Relaxed structures: Fm-3m BaTe(100) on P63/mmc InSe(0001)

3 cells of BaTe(100) on 5 of InSe(0001), with [001] along [1-100]; the film is strained by −0.7% and −4.4% in the plane and +0.8% along its normal. The learned potential PET-MAD placed the film on the substrate, for up to three pairs of terminations. DFT then relaxed up to 6 Å on each side of the interface, with the rest of the substrate held and the rest of the film rigid, and the same atoms of each slab alone.

The interface (18 Ba, 30 In, 30 Se and 18 Te atoms), relaxed in r2SCAN+rVV10:
96
Lattice="0 6.9726 0 -10.0641 -3.4863 0 0 0 57.6" pbc="T T F"
Se -10.058 -1.156 7.211
Se -6.032 -1.156 7.211
Se -8.045 2.33 7.211
Se -4.019 2.33 7.211
Se -2.006 5.816 7.211
In -8.045 -2.317 8.481
In -10.058 1.17 8.481
In -6.033 1.17 8.481
In -2.007 1.17 8.481
In -4.02 4.656 8.481
In -8.051 -2.324 11.278
In -6.038 1.162 11.278
In -2.013 1.162 11.278
In -4.026 4.648 11.278
In 0 4.648 11.278
Se -6.038 -1.162 12.546
Se -8.051 2.324 12.546
Se -4.026 2.324 12.546
Se 0 2.324 12.546
Se -2.013 5.811 12.546
Se -8.051 -2.324 15.675
Se -6.038 1.162 15.675
Se -2.013 1.162 15.675
Se -4.026 4.648 15.675
Se 0 4.648 15.675
In -6.038 -1.162 16.943
In -8.051 2.324 16.943
In -4.026 2.324 16.943
In 0 2.324 16.943
In -2.013 5.811 16.943
In -6.038 -1.162 19.734
In -8.051 2.324 19.734
In -4.026 2.324 19.734
In 0 2.324 19.734
In -2.013 5.811 19.734
Se -8.051 -2.324 21.001
Se -6.038 1.162 21.001
Se -2.013 1.162 21.001
Se -4.026 4.648 21.001
Se 0 4.648 21.001
Se -6.038 -1.162 24.131
Se -8.051 2.324 24.131
Se -4.026 2.324 24.131
Se 0 2.324 24.131
Se -2.013 5.811 24.131
In -8.047 -2.331 25.408
In -6.037 1.164 25.388
In -2.015 1.163 25.39
In -0.004 4.641 25.409
In -4.025 4.658 25.376
In -4.023 4.688 28.15
In -8.026 -2.357 28.211
In -2.023 1.148 28.176
In -6.028 1.154 28.171
In -0.019 4.616 28.213
Se -4.025 2.376 29.43
Se -10.058 -1.222 29.466
Se -6.031 -1.15 29.483
Se -8.053 2.269 29.47
Se -2.015 5.816 29.488
Ba -3.961 4.063 32.746
Ba -7.316 0.597 32.753
Te -3.962 0.561 32.774
Ba -0.607 0.6 32.755
Te -7.317 4.09 32.787
Te -0.607 4.096 32.788
Te -7.316 0.596 36.255
Ba -3.962 0.585 36.263
Te -0.607 0.598 36.256
Ba -7.316 4.082 36.268
Te -3.962 4.069 36.252
Ba -0.607 4.083 36.269
Ba -7.316 0.592 39.793
Te -3.962 0.592 39.793
Ba -0.607 0.592 39.793
Te -7.316 4.079 39.793
Ba -3.962 4.079 39.793
Te -0.607 4.079 39.793
Te -7.316 0.592 43.33
Ba -3.962 0.592 43.33
Te -0.607 0.592 43.33
Ba -7.316 4.079 43.33
Te -3.962 4.079 43.33
Ba -0.607 4.079 43.33
Te -3.957 0.597 46.847
Te -7.312 4.084 46.847
Te -0.603 4.084 46.847
Ba -7.315 0.596 46.87
Ba -0.605 0.596 46.87
Ba -3.96 4.083 46.87
Ba -3.959 0.596 50.29
Ba -7.313 4.083 50.29
Ba -0.604 4.083 50.29
Te -7.311 0.598 50.377
Te -0.602 0.598 50.377
Te -3.956 4.085 50.377

The strained slab of Fm-3m BaTe(100) alone (18 Ba and 18 Te atoms), relaxed in r2SCAN+rVV10:
36
Lattice="0 6.9726 0 -10.0641 -3.4863 0 0 0 30.72" pbc="T T F"
Te -3.956 0.598 6.542
Te -7.312 4.083 6.543
Te -0.601 4.084 6.545
Ba -7.313 0.594 6.632
Ba -0.604 0.595 6.635
Ba -3.959 4.082 6.631
Te -7.314 0.594 10.078
Ba -3.961 0.593 10.05
Te -0.605 0.596 10.08
Ba -7.315 4.079 10.052
Te -3.959 4.082 10.077
Ba -0.606 4.08 10.052
Ba -7.316 0.591 13.594
Te -3.961 0.591 13.594
Ba -0.606 0.591 13.594
Te -7.316 4.077 13.594
Ba -3.961 4.077 13.594
Te -0.606 4.077 13.594
Te -7.316 0.591 17.13
Ba -3.961 0.591 17.13
Te -0.606 0.591 17.13
Ba -7.316 4.077 17.13
Te -3.961 4.077 17.13
Ba -0.606 4.077 17.13
Te -3.957 0.596 20.647
Te -7.311 4.082 20.647
Te -0.602 4.082 20.647
Ba -7.314 0.595 20.67
Ba -0.605 0.595 20.67
Ba -3.959 4.081 20.67
Ba -3.958 0.595 24.09
Ba -7.313 4.081 24.09
Ba -0.604 4.081 24.09
Te -7.311 0.597 24.178
Te -0.601 0.597 24.178
Te -3.956 4.083 24.178
